Relaxed crystal structures

HfZr5C5 (C2/m), relaxed in r2SCAN:
{"group": "C2/m", "cell": {"a": 10.494, "b": 4.697, "c": 6.662, "beta": 108.48}, "sites": [["Hf", "2a", 0, 0, 0], ["Zr", "2c", 0, 0, 0.5], ["Zr", "4i", 0.3252, 0, 0.6718], ["Zr", "4i", 0.3302, 0, 0.1552], ["C", "2b", 0, 0.5, 0], ["C", "4i", 0.166, 0, 0.3344], ["C", "4i", 0.1669, 0, 0.8331]]}

HfZr2C2 (C2/m), relaxed in r2SCAN:
{"group": "C2/m", "cell": {"a": 5.732, "b": 9.973, "c": 5.726, "beta": 109.1}, "sites": [["Hf", "4i", 0.267, 0, 0.2584], ["Zr", "8j", 0.2504, 0.3397, 0.2642], ["C", "2b", 0, 0.5, 0], ["C", "2c", 0, 0, 0.5], ["C", "4h", 0, 0.336, 0.5]]}

HfZr2C2 (C2/m), relaxed in PBEsol:
{"group": "C2/m", "cell": {"a": 5.682, "b": 9.883, "c": 5.678, "beta": 109.15}, "sites": [["Hf", "4i", 0.2654, 0, 0.258], ["Zr", "8j", 0.2504, 0.3392, 0.2634], ["C", "2b", 0, 0.5, 0], ["C", "2c", 0, 0, 0.5], ["C", "4h", 0, 0.3358, 0.5]]}

Zr5Pb2C3 (R-3m), relaxed in r2SCAN:
{"group": "R-3m", "cell": {"a": 3.398, "c": 52.573}, "sites": [["Zr", "3a", 0, 0, 0], ["Zr", "6c", 0, 0, 0.1899], ["Zr", "6c", 0, 0, 0.2849], ["Pb", "6c", 0, 0, 0.0959], ["C", "3b", 0, 0, 0.5], ["C", "6c", 0, 0, 0.36]]}

Hf2Zr2C3 (C2/c), relaxed in r2SCAN:
{"group": "C2/c", "cell": {"a": 6.61, "b": 13.27, "c": 5.725, "beta": 125.37}, "sites": [["Hf", "8f", 0.2575, 0.1927, 0.2507], ["Zr", "8f", 0.2656, 0.9327, 0.2691], ["C", "4e", 0, 0.3134, 0.25], ["C", "4e", 0, 0.5636, 0.25], ["C", "4e", 0, 0.8113, 0.25]]}
